Relaxed structures from a DFT study of the aqueous equilibrium [Fe(NH3)3(H2O)3]²⁺ + NH3 ⇌ [Fe(NH3)4(H2O)2]²⁺ + H2O

They can include metastable forms and fragments. Learned potentials proposed many of the starting structures.

A dissolved species (1 Fe, 16 H, 4 N and 2 O atoms, charge +2, quintet), relaxed in B3LYP-D4 in a continuum of water:
23
pbc="F F F"
Fe 0.051 0.02 0.017
N 1.922 -0.837 0.81
H 1.878 -1.857 0.885
H 2.73 -0.627 0.218
H 2.15 -0.489 1.745
N 0.98 2.009 0.208
H 1.243 2.228 1.173
H 1.83 2.106 -0.353
H 0.35 2.757 -0.094
N -0.89 -1.969 -0.174
H -1.727 -2.063 0.408
H -0.26 -2.725 0.104
H -1.181 -2.176 -1.133
N -1.828 0.864 -0.777
H -1.803 1.886 -0.822
H -2.034 0.54 -1.726
H -2.643 0.621 -0.208
O 0.905 -0.146 -2.053
O -0.706 0.227 2.124
H 0.484 0.386 -2.747
H 0.976 -1.038 -2.427
H -1.011 -0.587 2.557
H -1.418 0.87 2.264

A dissolved species (1 Fe, 14 H, 4 N and 1 O atoms, charge +2, quintet), relaxed in B3LYP-D4 in a continuum of water:
20
pbc="F F F"
Fe -0.034 -0.011 -0.024
N 2.086 -0.256 0.495
H 2.718 -0.1 -0.295
H 2.307 -1.184 0.865
H 2.363 0.414 1.219
N 0.142 2.061 -0.501
H 0.496 2.176 -1.456
H 0.793 2.564 0.108
H -0.749 2.564 -0.462
N -0.717 -0.223 1.987
H -0.769 -1.214 2.243
H -1.651 0.165 2.145
H -0.096 0.216 2.673
N 0.107 -1.597 -1.433
H -0.78 -1.783 -1.909
H 0.393 -2.477 -0.992
H 0.799 -1.403 -2.163
O -2.22 0.204 -0.584
H -2.406 0.45 -1.504
H -2.783 -0.568 -0.412

A dissolved species (1 Fe, 12 H and 4 N atoms, charge +2, quintet), relaxed in B3LYP-D4 in a continuum of water:
17
pbc="F F F"
Fe 0.004 -0.004 -0.006
N 1.76 -0.379 -1.097
H 1.879 0.252 -1.895
H 2.611 -0.299 -0.532
H 1.756 -1.331 -1.479
N -0.241 -1.313 1.621
H -1.074 -1.106 2.18
H 0.559 -1.253 2.259
H -0.315 -2.296 1.34
N 0.223 1.993 0.614
H 1.04 2.141 1.215
H -0.593 2.296 1.154
H 0.313 2.65 -0.168
N -1.74 -0.302 -1.139
H -1.828 -1.257 -1.501
H -2.598 -0.11 -0.612
H -1.756 0.318 -1.955

A dissolved species (1 Fe, 16 H, 4 N and 2 O atoms, charge +2, quintet), relaxed in B3LYP-D4 in a continuum of water:
23
pbc="F F F"
Fe -0.05 0.02 -0.048
N 1.969 0.751 0.384
H 2.289 1.437 -0.305
H 2.657 -0.006 0.382
H 2.039 1.204 1.299
N 0.604 -1.881 -0.949
H 0.521 -1.888 -1.969
H 1.588 -2.07 -0.741
H 0.08 -2.692 -0.611
N -2.127 -0.442 -0.559
H -2.272 -0.563 -1.564
H -2.467 -1.297 -0.112
H -2.755 0.31 -0.262
N -0.196 -0.832 1.987
H 0.644 -1.341 2.273
H -0.366 -0.125 2.707
H -0.97 -1.499 2.055
O 0.078 1.016 -2.078
O -0.809 2.027 0.685
H 0.952 1.004 -2.499
H -0.21 1.941 -2.124
H -0.887 2.118 1.648
H -0.312 2.81 0.399

A dissolved species (1 Fe, 16 H, 4 N and 2 O atoms, charge +2, singlet), relaxed in B3LYP-D4 in a continuum of water:
23
pbc="F F F"
Fe 0.054 0.053 0.095
N -1.941 0.275 -0.195
H -2.163 0.869 -0.999
H -2.434 -0.608 -0.358
H -2.404 0.709 0.608
N -0.23 -1.864 0.758
H -0.587 -1.901 1.717
H 0.621 -2.434 0.755
H -0.908 -2.381 0.189
N 0.309 -0.616 -1.8
H -0.005 0.05 -2.511
H 1.293 -0.807 -2.009
H -0.192 -1.488 -1.993
N 0.363 1.984 -0.51
H -0.181 2.24 -1.339
H 0.093 2.648 0.221
H 1.337 2.201 -0.74
O 2.09 -0.103 0.505
O -0.147 0.781 2.039
H 2.678 0.355 -0.117
H 0.692 0.726 2.524
H -0.787 0.311 2.597
H 2.45 -1.002 0.563

A dissolved species (1 Fe, 16 H, 4 N and 2 O atoms, charge +2, singlet), relaxed in B3LYP-D4 in a continuum of water:
23
pbc="F F F"
Fe -0.067 -0.02 -0.038
N -0.523 1.389 1.376
H -1.081 2.166 1.01
H 0.308 1.818 1.794
H -1.061 1.003 2.157
N 0.323 -1.439 -1.459
H -0.048 -1.207 -2.385
H 1.323 -1.611 -1.596
H -0.087 -2.343 -1.209
N 1.346 -0.819 1.177
H 0.974 -1.567 1.769
H 2.128 -1.235 0.663
H 1.764 -0.137 1.816
N 1.289 1.228 -0.876
H 1.726 1.869 -0.207
H 2.061 0.74 -1.34
H 0.857 1.819 -1.592
O -1.545 0.774 -1.278
O -1.487 -1.322 0.762
H -2.287 1.206 -0.826
H -1.963 0.142 -1.885
H -1.566 -1.31 1.729
H -2.384 -1.142 0.438

A dissolved species (1 Fe, 16 H, 4 N and 2 O atoms, charge +2, singlet), relaxed in B3LYP-D4 in a continuum of water:
23
pbc="F F F"
Fe -0.031 -0.008 -0.019
N 1.257 1.583 0.034
H 1.774 1.67 0.914
H 0.792 2.484 -0.107
H 1.967 1.517 -0.701
N -1.12 0.928 -1.479
H -1.89 1.462 -1.068
H -0.581 1.596 -2.038
H -1.548 0.284 -2.149
N -1.336 -1.586 -0.074
H -2.297 -1.316 -0.302
H -1.055 -2.262 -0.789
H -1.394 -2.111 0.802
N 1.053 -0.967 1.431
H 1.123 -1.977 1.278
H 2.017 -0.631 1.52
H 0.632 -0.852 2.358
O 1.107 -0.942 -1.471
O -1.211 0.913 1.407
H 2.037 -1.081 -1.228
H 1.143 -0.472 -2.319
H -1.718 0.303 1.967
H -0.719 1.468 2.035

A dissolved species with 12 outer waters (1 Fe, 40 H, 4 N and 14 O atoms, charge +2, quintet), relaxed in B3LYP-D4 in a continuum of water:
59
pbc="F F F"
Fe -0.942 -0.608 0.235
N 0.899 0.51 0.627
H 0.831 1.481 0.318
H 1.712 0.102 0.151
H 1.12 0.539 1.623
N 0.105 -2.325 -0.693
H 0.065 -2.32 -1.715
H 1.097 -2.358 -0.451
H -0.289 -3.22 -0.395
N -2.869 -1.56 -0.263
H -2.958 -1.722 -1.27
H -3.004 -2.466 0.194
H -3.658 -0.973 0.015
N -1.013 -1.52 2.257
H -0.836 -2.527 2.24
H -0.314 -1.11 2.886
H -1.92 -1.395 2.712
O -0.984 0.382 -1.802
O -2.052 1.159 1.05
H -0.078 0.428 -2.195
H -1.296 1.312 -1.7
H -1.586 1.525 1.842
H -2.043 1.877 0.38
O -2.051 3.22 5.255
H -3.01 3.104 5.161
H -1.928 4.182 5.308
O -1.738 2.897 -1.083
H -0.863 3.357 -0.971
H -2.334 3.528 -1.514
O 3.408 -3.383 -1.262
H 3.172 -3.856 -0.45
H 2.766 -3.707 -1.946
O 0.476 -2.001 -4.214
H -0.481 -1.901 -4.009
H 0.892 -1.213 -3.795
O 3.204 -0.695 -0.983
H 3.303 -1.679 -1.073
H 4.105 -0.338 -0.989
O 1.507 0.216 -2.876
H 2.187 -0.074 -2.213
H 1.915 0.929 -3.389
O 0.944 0.011 4.123
H 0.912 -0.144 5.08
H 1.886 0.133 3.924
O 0.714 3.938 -0.694
H 1.359 3.334 -1.092
H 0.883 3.893 0.283
O 1.69 -4.217 -3.217
H 1.201 -3.426 -3.567
H 1.003 -4.794 -2.848
O -2.157 -1.479 -3.416
H -1.834 -0.711 -2.882
H -2.72 -1.095 -4.104
O -0.629 2.092 3.177
H -1.135 2.489 3.924
H -0.084 1.369 3.566
O 1.046 3.904 2.006
H 1.944 3.671 2.286
H 0.456 3.241 2.448
